Relaxed structures from a DFT study of the reaction O-H* + AlMe2Cl → O-AlMeCl* + CH4 (first ligand exchange) on hydroxylated monoclinic HfO2(001), with 7.6 bridging OH per nm²

They can include metastable forms and reference structures, such as a clean host or a free molecule. Learned potentials proposed many of the starting structures, and made any amorphous part.

A slab (AlC2ClH22Hf32O72), relaxed in r2SCAN+rVV10 with the first 36 atoms held:
130
Lattice="10.179 0 0 0 10.3684 0 0 0 27.5" pbc="T T F"
H 3.292 1.962 6
H 8.381 1.962 6.001
H 3.289 7.146 6
H 8.379 7.145 6
O 3.831 1.323 6.473
O 8.92 1.323 6.473
O 3.829 6.508 6.472
O 8.919 6.507 6.472
H 0.565 0.193 6.641
H 5.654 0.192 6.641
H 0.564 5.377 6.64
H 5.653 5.374 6.643
O 4.339 3.886 6.775
O 9.429 3.885 6.775
O 4.34 9.069 6.774
O 9.429 9.069 6.774
O 1.188 0.791 7.1
O 6.277 0.791 7.099
O 1.187 5.975 7.099
O 6.276 5.973 7.1
Hf 2.993 4.966 7.691
Hf 8.083 4.966 7.691
Hf 2.994 10.15 7.691
Hf 8.083 10.15 7.691
Hf 5.069 2.405 7.925
Hf 10.159 2.406 7.924
Hf 5.069 7.59 7.924
Hf 10.158 7.59 7.924
O 1.733 3.438 8.218
O 6.823 3.437 8.218
O 1.733 8.621 8.218
O 6.823 8.621 8.218
O 3.591 1.225 9.029
O 8.681 1.225 9.029
O 3.591 6.409 9.028
O 8.681 6.409 9.028
O 4.032 3.889 9.315
O 9.128 3.888 9.309
O 4.034 9.07 9.307
O 9.123 9.07 9.309
O 0.813 1.646 9.833
O 5.903 1.648 9.836
O 0.818 6.827 9.837
O 5.898 6.834 9.841
Hf 2.458 2.777 10.205
Hf 7.554 2.774 10.2
Hf 2.467 7.954 10.204
Hf 7.553 7.954 10.198
Hf 4.701 0.215 10.649
Hf 9.785 0.217 10.65
Hf 4.698 5.402 10.661
Hf 9.798 5.398 10.659
O 6.395 4.275 10.926
O 1.297 9.44 10.938
O 6.391 9.446 10.937
O 1.307 4.267 10.957
O 3.128 1.327 11.59
O 8.218 1.327 11.593
O 3.12 6.511 11.626
O 8.224 6.512 11.599
O 3.621 3.844 11.884
O 8.72 3.837 11.866
O 3.623 9.014 11.863
O 8.708 9.022 11.873
O 0.366 0.9 12.517
O 5.438 0.887 12.531
O 0.363 6.083 12.549
O 5.443 6.073 12.543
Hf 7.148 4.942 12.811
Hf 2.067 4.957 12.85
Hf 2.063 10.142 12.794
Hf 7.136 10.125 12.816
Hf 4.297 2.408 13.265
Hf 9.386 2.394 13.261
Hf 4.285 7.575 13.288
Hf 9.351 7.574 13.267
O 0.899 3.476 13.604
O 5.987 3.462 13.563
O 0.842 8.706 13.62
O 5.941 8.68 13.616
O 2.715 1.292 14.158
O 7.812 1.267 14.156
O 7.778 6.455 14.168
O 2.691 6.478 14.26
O 8.277 3.937 14.418
O 3.165 9.147 14.399
O 8.248 9.117 14.439
O 3.212 3.991 14.474
O 10.103 1.729 15.243
O 5.004 1.76 15.237
O 10.064 6.948 15.25
O 4.975 6.955 15.275
Hf 1.692 2.731 15.519
Hf 6.786 2.737 15.5
Hf 1.631 7.982 15.483
Hf 6.754 7.95 15.567
Hf 3.765 0.211 15.755
Hf 8.835 0.202 15.786
Hf 8.811 5.397 15.781
Hf 3.769 5.423 15.895
O 5.609 4.393 16.165
O 0.439 4.345 16.265
O 0.483 9.595 16.344
O 5.605 9.63 16.3
O 2.375 1.226 16.704
O 7.493 1.29 16.706
H 1.042 4.968 16.718
O 7.512 6.508 16.723
H 6.224 10.25 16.742
H 1.13 10.269 16.667
H 6.149 4.906 16.794
O 2.155 6.433 16.814
O 2.993 8.932 16.832
O 2.915 3.791 16.944
O 7.967 3.85 16.979
O 8.018 9.04 17.001
H 8.483 3.231 17.5
H 8.514 8.385 17.497
H 3.186 3.36 17.755
H 2.862 8.871 17.787
Cl 4.498 6.006 18.497
Al 2.28 6.444 18.63
H 1.282 4.029 19.028
H 1.162 8.77 19.14
C 1.18 5.036 19.436
H 0.117 5.301 19.355
C 2 8.181 19.531
H 2.858 8.857 19.627
H 1.383 4.974 20.51
H 1.727 7.932 20.562

A slab (AlC2ClH22Hf32O72), relaxed in r2SCAN+rVV10 with the first 36 atoms held:
130
Lattice="10.179 0 0 0 10.3684 0 0 0 27.5" pbc="T T F"
H 3.292 1.962 6
H 8.381 1.962 6.001
H 3.289 7.146 6
H 8.379 7.145 6
O 3.831 1.323 6.473
O 8.92 1.323 6.473
O 3.829 6.508 6.472
O 8.919 6.507 6.472
H 0.565 0.193 6.641
H 5.654 0.192 6.641
H 0.564 5.377 6.64
H 5.653 5.374 6.643
O 4.339 3.886 6.775
O 9.429 3.885 6.775
O 4.34 9.069 6.774
O 9.429 9.069 6.774
O 1.188 0.791 7.1
O 6.277 0.791 7.099
O 1.187 5.975 7.099
O 6.276 5.973 7.1
Hf 2.993 4.966 7.691
Hf 8.083 4.966 7.691
Hf 2.994 10.15 7.691
Hf 8.083 10.15 7.691
Hf 5.069 2.405 7.925
Hf 10.159 2.406 7.924
Hf 5.069 7.59 7.924
Hf 10.158 7.59 7.924
O 1.733 3.438 8.218
O 6.823 3.437 8.218
O 1.733 8.621 8.218
O 6.823 8.621 8.218
O 3.591 1.225 9.029
O 8.681 1.225 9.029
O 3.591 6.409 9.028
O 8.681 6.409 9.028
O 4.032 3.889 9.316
O 9.128 3.888 9.309
O 4.034 9.07 9.307
O 9.123 9.07 9.309
O 0.813 1.646 9.833
O 5.903 1.648 9.836
O 0.817 6.827 9.837
O 5.897 6.834 9.841
Hf 2.458 2.777 10.205
Hf 7.554 2.774 10.2
Hf 2.467 7.954 10.203
Hf 7.552 7.954 10.198
Hf 4.701 0.215 10.649
Hf 9.785 0.217 10.65
Hf 4.697 5.402 10.661
Hf 9.799 5.398 10.659
O 6.395 4.275 10.926
O 1.297 9.44 10.938
O 6.391 9.446 10.937
O 1.307 4.266 10.957
O 3.128 1.328 11.59
O 8.218 1.327 11.593
O 3.12 6.512 11.627
O 8.224 6.512 11.598
O 3.622 3.846 11.886
O 8.72 3.837 11.866
O 3.624 9.014 11.863
O 8.708 9.022 11.873
O 0.366 0.901 12.516
O 5.439 0.888 12.53
O 0.363 6.084 12.548
O 5.444 6.075 12.541
Hf 7.147 4.942 12.81
Hf 2.067 4.957 12.85
Hf 2.064 10.142 12.794
Hf 7.137 10.125 12.816
Hf 4.297 2.407 13.265
Hf 9.386 2.395 13.261
Hf 4.285 7.575 13.289
Hf 9.351 7.574 13.267
O 0.899 3.477 13.604
O 5.986 3.463 13.564
O 0.842 8.705 13.619
O 5.942 8.68 13.616
O 2.715 1.293 14.158
O 7.813 1.267 14.156
O 7.779 6.455 14.168
O 2.691 6.479 14.261
O 8.278 3.937 14.418
O 3.165 9.147 14.398
O 8.248 9.118 14.439
O 3.212 3.992 14.476
O 10.104 1.729 15.244
O 5.006 1.759 15.236
O 10.065 6.948 15.249
O 4.977 6.953 15.274
Hf 1.692 2.733 15.52
Hf 6.786 2.737 15.5
Hf 1.631 7.982 15.482
Hf 6.755 7.95 15.566
Hf 3.766 0.211 15.754
Hf 8.835 0.203 15.786
Hf 8.811 5.398 15.781
Hf 3.768 5.423 15.897
O 5.604 4.387 16.171
O 0.44 4.347 16.263
O 0.483 9.595 16.344
O 5.605 9.629 16.3
O 2.381 1.231 16.705
O 7.494 1.291 16.707
H 1.041 4.969 16.72
O 7.512 6.508 16.723
H 6.224 10.247 16.744
H 1.13 10.266 16.672
H 6.144 4.895 16.804
O 2.156 6.435 16.815
O 2.993 8.932 16.83
O 2.908 3.797 16.952
O 7.967 3.851 16.978
O 8.018 9.041 17
H 8.48 3.232 17.503
H 8.513 8.385 17.497
H 3.214 3.334 17.734
H 2.871 8.861 17.786
Cl 4.501 6.013 18.497
Al 2.283 6.451 18.631
H 1.294 4.042 19.042
H 1.147 8.759 19.171
H 0.112 5.308 19.337
C 1.176 5.051 19.44
C 2.012 8.191 19.533
H 2.854 8.889 19.605
H 1.361 5.001 20.518
H 1.779 7.933 20.572

A slab (AlC2ClH22Hf32O72), relaxed in r2SCAN+rVV10 with the first 36 atoms held:
130
Lattice="10.179 0 0 0 10.3684 0 0 0 27.5" pbc="T T F"
H 3.292 1.962 6
H 8.381 1.962 6.001
H 3.289 7.146 6
H 8.379 7.145 6
O 3.831 1.323 6.473
O 8.92 1.323 6.473
O 3.829 6.508 6.472
O 8.919 6.507 6.472
H 0.565 0.193 6.641
H 5.654 0.192 6.641
H 0.564 5.377 6.64
H 5.653 5.374 6.643
O 4.339 3.886 6.775
O 9.429 3.885 6.775
O 4.34 9.069 6.774
O 9.429 9.069 6.774
O 1.188 0.791 7.1
O 6.277 0.791 7.099
O 1.187 5.975 7.099
O 6.276 5.973 7.1
Hf 2.993 4.966 7.691
Hf 8.083 4.966 7.691
Hf 2.994 10.15 7.691
Hf 8.083 10.15 7.691
Hf 5.069 2.405 7.925
Hf 10.159 2.406 7.924
Hf 5.069 7.59 7.924
Hf 10.158 7.59 7.924
O 1.733 3.438 8.218
O 6.823 3.437 8.218
O 1.733 8.621 8.218
O 6.823 8.621 8.218
O 3.591 1.225 9.029
O 8.681 1.225 9.029
O 3.591 6.409 9.028
O 8.681 6.409 9.028
O 4.034 3.887 9.321
O 9.12 3.884 9.319
O 4.032 9.07 9.311
O 9.124 9.069 9.308
O 0.824 1.635 9.821
O 5.905 1.645 9.831
O 0.821 6.816 9.82
O 5.906 6.826 9.838
Hf 2.463 2.768 10.205
Hf 7.545 2.777 10.21
Hf 2.46 7.953 10.197
Hf 7.553 7.959 10.202
Hf 9.788 0.223 10.649
Hf 4.697 0.22 10.651
Hf 4.71 5.4 10.666
Hf 9.788 5.404 10.651
O 6.382 9.441 10.944
O 1.292 4.246 10.955
O 6.392 4.259 10.968
O 1.285 9.43 10.952
O 3.134 1.331 11.597
O 8.22 1.335 11.598
O 3.136 6.517 11.597
O 8.221 6.512 11.601
O 3.622 3.845 11.902
O 8.715 3.852 11.907
O 3.613 9.036 11.873
O 8.708 9.031 11.865
O 0.375 0.934 12.503
O 5.463 0.913 12.518
O 0.387 6.111 12.493
O 5.454 6.087 12.55
Hf 2.046 4.944 12.817
Hf 2.043 10.134 12.819
Hf 7.15 10.138 12.813
Hf 7.161 4.954 12.863
Hf 4.31 2.389 13.28
Hf 9.373 2.4 13.283
Hf 4.277 7.594 13.255
Hf 9.367 7.568 13.258
O 0.86 3.525 13.65
O 5.967 3.508 13.639
O 0.836 8.716 13.648
O 5.93 8.71 13.618
O 2.724 1.265 14.169
O 7.808 1.293 14.17
O 2.704 6.455 14.169
O 7.802 6.487 14.186
O 3.148 9.121 14.441
O 8.25 9.139 14.417
O 3.181 3.913 14.489
O 8.289 3.963 14.521
O 10.147 1.639 15.202
O 5.021 1.734 15.248
O 10.112 6.881 15.163
O 4.948 6.969 15.244
Hf 1.662 2.716 15.52
Hf 1.645 7.926 15.523
Hf 6.735 7.954 15.531
Hf 6.795 2.752 15.56
Hf 3.791 5.391 15.735
Hf 3.759 0.205 15.794
Hf 8.831 0.178 15.793
Hf 8.836 5.463 15.924
O 0.392 4.171 16.34
O 5.543 4.389 16.313
O 0.475 9.531 16.344
O 5.566 9.596 16.347
H 6.183 5.104 16.601
O 7.444 1.221 16.698
O 2.497 1.378 16.746
O 2.322 6.355 16.714
O 7.252 6.395 16.66
H 6.208 10.238 16.732
O 8.036 8.943 16.944
H 1.071 10.031 16.926
O 8.002 3.811 17.021
O 2.907 8.978 16.956
O 2.918 4.014 17.161
H 0.29 3.962 17.293
H 8.564 8.341 17.489
H 3.397 3.306 17.607
H 3.298 8.474 17.676
H 7.706 3.887 17.932
Cl 9.877 6.535 18.179
Al 1.925 5.356 18.271
H 0.075 3.382 18.909
H 4.191 6.426 18.985
C 0.966 3.91 19.28
C 3.205 6.286 19.453
H 1.677 3.122 19.556
H 2.841 7.292 19.7
H 0.627 4.373 20.214
H 3.388 5.79 20.41

A slab (AlC2ClH22Hf32O72), relaxed in r2SCAN+rVV10 with the first 36 atoms held:
130
Lattice="10.179 0 0 0 10.3684 0 0 0 27.5" pbc="T T F"
H 3.292 1.962 6
H 8.381 1.962 6.001
H 3.289 7.146 6
H 8.379 7.145 6
O 3.831 1.323 6.473
O 8.92 1.324 6.473
O 3.829 6.508 6.472
O 8.919 6.507 6.472
H 0.565 0.193 6.641
H 5.654 0.192 6.641
H 0.564 5.377 6.64
H 5.653 5.374 6.643
O 4.339 3.886 6.775
O 9.429 3.885 6.775
O 4.34 9.07 6.774
O 9.429 9.07 6.774
O 1.188 0.791 7.1
O 6.277 0.791 7.099
O 1.187 5.975 7.099
O 6.276 5.973 7.1
Hf 2.993 4.966 7.691
Hf 8.083 4.966 7.691
Hf 2.994 10.15 7.691
Hf 8.083 10.15 7.691
Hf 5.069 2.406 7.925
Hf 10.158 2.406 7.924
Hf 5.069 7.59 7.924
Hf 10.158 7.59 7.924
O 1.733 3.438 8.218
O 6.823 3.437 8.218
O 1.733 8.621 8.218
O 6.823 8.621 8.218
O 3.591 1.225 9.029
O 8.681 1.225 9.029
O 3.592 6.409 9.028
O 8.681 6.409 9.028
O 4.032 3.889 9.316
O 9.128 3.888 9.309
O 4.034 9.07 9.306
O 9.124 9.07 9.309
O 0.813 1.646 9.834
O 5.903 1.649 9.837
O 0.817 6.827 9.837
O 5.897 6.835 9.842
Hf 2.458 2.776 10.204
Hf 7.555 2.774 10.2
Hf 2.467 7.953 10.203
Hf 7.553 7.954 10.199
Hf 4.701 0.215 10.649
Hf 9.785 0.217 10.65
Hf 4.697 5.402 10.661
Hf 9.799 5.398 10.658
O 6.395 4.276 10.925
O 1.297 9.441 10.938
O 6.392 9.447 10.935
O 1.307 4.267 10.957
O 3.128 1.327 11.591
O 8.219 1.327 11.593
O 3.12 6.511 11.626
O 8.224 6.511 11.598
O 3.622 3.845 11.885
O 8.72 3.836 11.865
O 3.624 9.014 11.863
O 8.708 9.021 11.872
O 0.365 0.899 12.518
O 5.438 0.885 12.531
O 0.363 6.082 12.549
O 5.442 6.072 12.544
Hf 7.147 4.941 12.81
Hf 2.068 4.956 12.849
Hf 2.064 10.142 12.794
Hf 7.137 10.125 12.815
Hf 4.297 2.407 13.264
Hf 9.386 2.395 13.26
Hf 4.285 7.576 13.288
Hf 9.351 7.573 13.266
O 0.9 3.475 13.602
O 5.988 3.458 13.56
O 0.844 8.702 13.618
O 5.944 8.679 13.613
O 2.715 1.293 14.158
O 7.812 1.266 14.156
O 7.778 6.454 14.168
O 2.692 6.478 14.26
O 8.278 3.936 14.416
O 3.165 9.149 14.4
O 8.249 9.117 14.438
O 3.213 3.991 14.474
O 10.1 1.732 15.243
O 5.003 1.76 15.238
O 10.065 6.946 15.25
O 4.974 6.961 15.276
Hf 1.691 2.73 15.519
Hf 6.785 2.736 15.5
Hf 1.63 7.981 15.481
Hf 6.755 7.951 15.566
Hf 3.763 0.212 15.757
Hf 8.835 0.203 15.786
Hf 8.81 5.395 15.78
Hf 3.773 5.421 15.891
O 5.62 4.404 16.151
O 0.441 4.348 16.265
O 0.483 9.594 16.341
O 5.604 9.63 16.299
O 2.361 1.217 16.702
O 7.493 1.289 16.706
H 1.049 4.991 16.685
O 7.51 6.506 16.723
H 1.131 10.272 16.66
H 6.223 10.252 16.739
H 6.16 4.923 16.777
O 2.152 6.427 16.813
O 2.993 8.927 16.832
O 2.935 3.78 16.929
O 7.97 3.847 16.977
O 8.018 9.04 17
H 8.484 3.227 17.499
H 8.514 8.385 17.495
H 3.108 3.433 17.805
H 2.857 8.872 17.787
Cl 4.497 6.002 18.493
Al 2.279 6.438 18.626
H 1.33 4.001 19.063
H 1.139 8.752 19.129
H 0.129 5.252 19.315
C 1.196 5.018 19.437
C 1.98 8.173 19.526
H 2.831 8.858 19.625
H 1.365 4.99 20.519
H 1.704 7.923 20.557

A slab (AlCClH18Hf32O72), relaxed in r2SCAN+rVV10 with the first 36 atoms held:
125
Lattice="10.179 0 0 0 10.3684 0 0 0 27.5" pbc="T T F"
H 3.292 1.962 6
H 8.381 1.962 6.001
H 3.289 7.146 6
H 8.379 7.145 6
O 3.831 1.323 6.473
O 8.92 1.323 6.473
O 3.829 6.508 6.472
O 8.919 6.507 6.472
H 0.565 0.193 6.641
H 5.654 0.192 6.641
H 0.564 5.377 6.64
H 5.653 5.374 6.643
O 4.339 3.886 6.775
O 9.429 3.885 6.775
O 4.34 9.069 6.774
O 9.429 9.069 6.774
O 1.188 0.791 7.1
O 6.277 0.791 7.099
O 1.187 5.975 7.099
O 6.276 5.973 7.1
Hf 2.993 4.966 7.691
Hf 8.083 4.966 7.691
Hf 2.994 10.15 7.691
Hf 8.083 10.15 7.691
Hf 5.069 2.405 7.925
Hf 10.159 2.406 7.924
Hf 5.069 7.59 7.924
Hf 10.158 7.59 7.924
O 1.733 3.438 8.218
O 6.823 3.437 8.218
O 1.733 8.621 8.218
O 6.823 8.621 8.218
O 3.591 1.225 9.029
O 8.681 1.225 9.029
O 3.591 6.409 9.028
O 8.681 6.409 9.028
O 4.032 3.884 9.317
O 9.124 3.888 9.318
O 4.036 9.07 9.308
O 9.121 9.071 9.311
O 0.814 1.648 9.833
O 5.91 1.636 9.826
O 0.814 6.828 9.841
O 5.91 6.817 9.821
Hf 2.456 2.778 10.209
Hf 7.553 2.768 10.203
Hf 2.465 7.957 10.202
Hf 7.549 7.954 10.198
Hf 4.697 0.22 10.653
Hf 9.788 0.22 10.651
Hf 4.699 5.402 10.651
Hf 9.799 5.398 10.666
O 1.296 9.445 10.938
O 6.382 4.246 10.955
O 1.304 4.262 10.963
O 6.374 9.43 10.954
O 3.128 1.333 11.598
O 8.22 1.328 11.595
O 3.133 6.508 11.597
O 8.223 6.515 11.602
O 3.625 3.849 11.898
O 8.711 3.84 11.892
O 3.621 9.023 11.865
O 8.704 9.034 11.87
O 0.366 0.906 12.524
O 5.454 0.922 12.519
O 5.477 6.107 12.497
O 0.357 6.079 12.556
Hf 7.138 4.943 12.817
Hf 2.058 10.131 12.811
Hf 7.137 10.14 12.819
Hf 2.074 4.957 12.861
Hf 4.274 2.401 13.279
Hf 9.391 2.39 13.279
Hf 4.281 7.561 13.263
Hf 9.365 7.597 13.253
O 0.878 3.504 13.634
O 5.943 3.52 13.643
O 0.849 8.694 13.605
O 5.933 8.712 13.657
O 2.707 1.283 14.171
O 7.812 1.268 14.163
O 2.727 6.484 14.173
O 7.789 6.46 14.186
O 3.166 9.132 14.414
O 8.244 9.125 14.435
O 8.268 3.928 14.462
O 3.2 3.963 14.503
O 5.013 1.694 15.231
O 5.042 6.872 15.188
O 10.042 6.973 15.244
O 10.103 1.746 15.265
Hf 6.702 2.767 15.543
Hf 1.668 7.931 15.518
Hf 6.742 7.941 15.516
Hf 1.704 2.754 15.555
Hf 8.91 5.384 15.719
Hf 3.739 0.18 15.784
Hf 8.827 0.229 15.787
Hf 3.789 5.404 15.952
O 0.477 4.404 16.292
O 0.463 9.576 16.332
O 5.574 9.557 16.324
O 5.594 4.276 16.449
H 1.12 5.093 16.634
O 2.189 6.373 16.635
O 2.401 1.253 16.717
O 7.525 1.354 16.729
O 7.485 6.374 16.781
H 1.093 10.185 16.77
O 2.937 8.947 16.943
H 6.173 10.103 16.864
O 2.878 3.808 17.046
O 7.987 8.992 16.962
O 8.007 3.936 17.064
H 3.465 8.342 17.482
H 8.508 8.429 17.537
H 3.369 3.186 17.586
H 8.464 3.295 17.616
Al 6.576 5.102 17.742
Cl 4.729 6.516 18.2
C 6.826 4.656 19.631
H 7.585 3.897 19.839
H 5.889 4.312 20.079
H 7.105 5.552 20.197

A slab (AlCClH18Hf32O72), relaxed in r2SCAN+rVV10 with the first 36 atoms held:
125
Lattice="10.179 0 0 0 10.3684 0 0 0 27.5" pbc="T T F"
H 3.292 1.962 6
H 8.381 1.962 6.001
H 3.289 7.146 6
H 8.379 7.145 6
O 3.831 1.323 6.473
O 8.92 1.324 6.473
O 3.829 6.508 6.472
O 8.919 6.507 6.472
H 0.565 0.193 6.641
H 5.654 0.192 6.641
H 0.564 5.377 6.64
H 5.653 5.374 6.643
O 4.339 3.886 6.775
O 9.429 3.885 6.775
O 4.34 9.07 6.774
O 9.429 9.07 6.774
O 1.188 0.791 7.1
O 6.277 0.791 7.099
O 1.187 5.975 7.099
O 6.276 5.973 7.1
Hf 2.993 4.966 7.691
Hf 8.083 4.966 7.691
Hf 2.994 10.15 7.691
Hf 8.083 10.15 7.691
Hf 5.069 2.406 7.925
Hf 10.158 2.406 7.924
Hf 5.069 7.59 7.924
Hf 10.158 7.59 7.924
O 1.733 3.438 8.218
O 6.823 3.437 8.218
O 1.733 8.621 8.218
O 6.823 8.621 8.218
O 3.591 1.225 9.029
O 8.681 1.225 9.029
O 3.592 6.409 9.028
O 8.681 6.409 9.028
O 4.032 3.884 9.317
O 9.124 3.888 9.318
O 4.036 9.07 9.307
O 9.121 9.071 9.311
O 0.814 1.648 9.833
O 5.91 1.636 9.826
O 0.814 6.828 9.841
O 5.91 6.817 9.821
Hf 2.456 2.778 10.209
Hf 7.553 2.768 10.203
Hf 2.465 7.957 10.202
Hf 7.549 7.954 10.198
Hf 4.697 0.22 10.652
Hf 9.788 0.22 10.651
Hf 4.7 5.402 10.65
Hf 9.799 5.398 10.666
O 1.297 9.445 10.938
O 6.383 4.246 10.955
O 1.304 4.262 10.963
O 6.375 9.43 10.954
O 3.128 1.333 11.598
O 8.22 1.328 11.594
O 3.133 6.508 11.597
O 8.223 6.515 11.602
O 3.625 3.848 11.898
O 8.711 3.84 11.892
O 3.621 9.023 11.866
O 8.704 9.034 11.87
O 0.367 0.906 12.524
O 5.455 0.922 12.519
O 5.477 6.107 12.497
O 0.358 6.079 12.556
Hf 7.138 4.943 12.817
Hf 2.058 10.131 12.811
Hf 7.137 10.14 12.819
Hf 2.074 4.957 12.861
Hf 4.274 2.4 13.279
Hf 9.391 2.39 13.279
Hf 4.281 7.561 13.263
Hf 9.365 7.597 13.253
O 0.879 3.503 13.634
O 5.943 3.52 13.643
O 0.849 8.694 13.605
O 5.933 8.712 13.657
O 2.707 1.282 14.171
O 7.812 1.268 14.163
O 2.728 6.483 14.173
O 7.789 6.46 14.186
O 3.166 9.131 14.414
O 8.244 9.125 14.435
O 8.268 3.929 14.462
O 3.2 3.963 14.503
O 5.013 1.693 15.231
O 5.042 6.873 15.191
O 10.042 6.972 15.244
O 10.103 1.746 15.265
Hf 6.702 2.767 15.544
Hf 1.669 7.93 15.518
Hf 6.742 7.942 15.515
Hf 1.704 2.753 15.555
Hf 8.91 5.384 15.719
Hf 3.739 0.179 15.784
Hf 8.828 0.228 15.787
Hf 3.789 5.403 15.952
O 0.476 4.404 16.292
O 0.464 9.576 16.331
O 5.574 9.557 16.325
O 5.596 4.277 16.449
H 1.12 5.094 16.633
O 2.189 6.372 16.634
O 2.401 1.252 16.717
O 7.523 1.352 16.729
O 7.485 6.375 16.781
H 1.094 10.187 16.768
O 2.938 8.946 16.943
H 6.176 10.108 16.858
O 2.878 3.806 17.045
O 7.988 8.992 16.962
O 8.006 3.934 17.063
H 3.466 8.34 17.482
H 8.509 8.428 17.537
H 3.368 3.185 17.588
H 8.465 3.295 17.617
Al 6.578 5.104 17.743
Cl 4.723 6.504 18.204
C 6.835 4.661 19.631
H 7.71 4.044 19.855
H 5.96 4.129 20.02
H 6.915 5.569 20.236

A slab (AlCClH18Hf32O72), relaxed in r2SCAN+rVV10 with the first 36 atoms held:
125
Lattice="10.179 0 0 0 10.3684 0 0 0 27.5" pbc="T T F"
H 3.292 1.962 6
H 8.381 1.962 6.001
H 3.289 7.146 6
H 8.379 7.145 6
O 3.831 1.323 6.473
O 8.92 1.324 6.473
O 3.829 6.508 6.472
O 8.919 6.507 6.472
H 0.565 0.193 6.641
H 5.654 0.192 6.641
H 0.564 5.377 6.64
H 5.653 5.374 6.643
O 4.339 3.886 6.775
O 9.429 3.885 6.775
O 4.34 9.07 6.774
O 9.429 9.07 6.774
O 1.188 0.791 7.1
O 6.277 0.791 7.099
O 1.187 5.975 7.099
O 6.276 5.973 7.1
Hf 2.993 4.966 7.691
Hf 8.083 4.966 7.691
Hf 2.994 10.15 7.691
Hf 8.083 10.15 7.691
Hf 5.069 2.406 7.925
Hf 10.158 2.406 7.924
Hf 5.069 7.59 7.924
Hf 10.158 7.59 7.924
O 1.733 3.438 8.218
O 6.823 3.437 8.218
O 1.733 8.621 8.218
O 6.823 8.621 8.218
O 3.591 1.225 9.029
O 8.681 1.225 9.029
O 3.592 6.409 9.028
O 8.681 6.409 9.028
O 4.035 3.887 9.318
O 9.122 3.884 9.317
O 4.032 9.071 9.31
O 9.125 9.07 9.308
O 0.821 1.636 9.826
O 5.903 1.648 9.833
O 0.821 6.816 9.821
O 5.904 6.829 9.841
Hf 2.463 2.768 10.203
Hf 7.547 2.777 10.209
Hf 2.46 7.953 10.197
Hf 7.555 7.957 10.202
Hf 4.699 0.219 10.651
Hf 9.787 0.22 10.652
Hf 4.709 5.398 10.666
Hf 9.789 5.402 10.651
O 6.387 9.445 10.938
O 1.293 4.246 10.955
O 6.394 4.263 10.963
O 1.286 9.43 10.954
O 3.131 1.328 11.594
O 8.218 1.332 11.598
O 3.133 6.515 11.602
O 8.223 6.508 11.597
O 3.622 3.84 11.891
O 8.714 3.848 11.898
O 3.615 9.034 11.87
O 8.711 9.023 11.866
O 0.365 0.922 12.519
O 5.456 0.905 12.524
O 0.387 6.107 12.498
O 5.447 6.078 12.556
Hf 2.049 4.943 12.817
Hf 2.048 10.14 12.818
Hf 7.148 10.131 12.811
Hf 7.163 4.956 12.86
Hf 4.302 2.39 13.278
Hf 9.364 2.401 13.279
Hf 4.276 7.597 13.254
Hf 9.371 7.561 13.264
O 0.853 3.52 13.643
O 5.969 3.502 13.633
O 5.939 8.693 13.604
O 0.844 8.711 13.657
O 2.723 1.269 14.163
O 7.797 1.282 14.171
O 2.699 6.461 14.187
O 7.818 6.482 14.173
O 3.155 9.126 14.435
O 8.256 9.131 14.414
O 3.179 3.93 14.46
O 8.29 3.962 14.502
O 10.103 1.694 15.232
O 10.131 6.874 15.193
O 4.952 6.972 15.244
O 5.013 1.747 15.265
Hf 1.614 2.767 15.543
Hf 1.653 7.942 15.515
Hf 6.758 7.93 15.518
Hf 6.794 2.753 15.555
Hf 3.82 5.384 15.719
Hf 3.739 0.228 15.787
Hf 8.829 0.179 15.784
Hf 8.879 5.402 15.949
O 5.567 4.405 16.29
O 0.485 9.558 16.326
O 5.555 9.576 16.331
O 0.506 4.277 16.448
H 6.211 5.095 16.631
O 7.28 6.371 16.634
O 2.432 1.349 16.728
O 7.489 1.25 16.717
O 2.394 6.375 16.782
H 6.185 10.188 16.766
O 8.029 8.945 16.943
H 1.089 10.114 16.852
O 7.968 3.805 17.044
O 2.901 8.991 16.96
O 2.919 3.931 17.058
H 8.558 8.34 17.482
H 3.42 8.427 17.537
H 8.456 3.186 17.59
H 3.379 3.295 17.613
Al 1.484 5.106 17.743
Cl 9.815 6.5 18.207
C 1.828 4.585 19.599
H 1.699 3.502 19.721
H 2.868 4.793 19.877
H 1.191 5.069 20.339
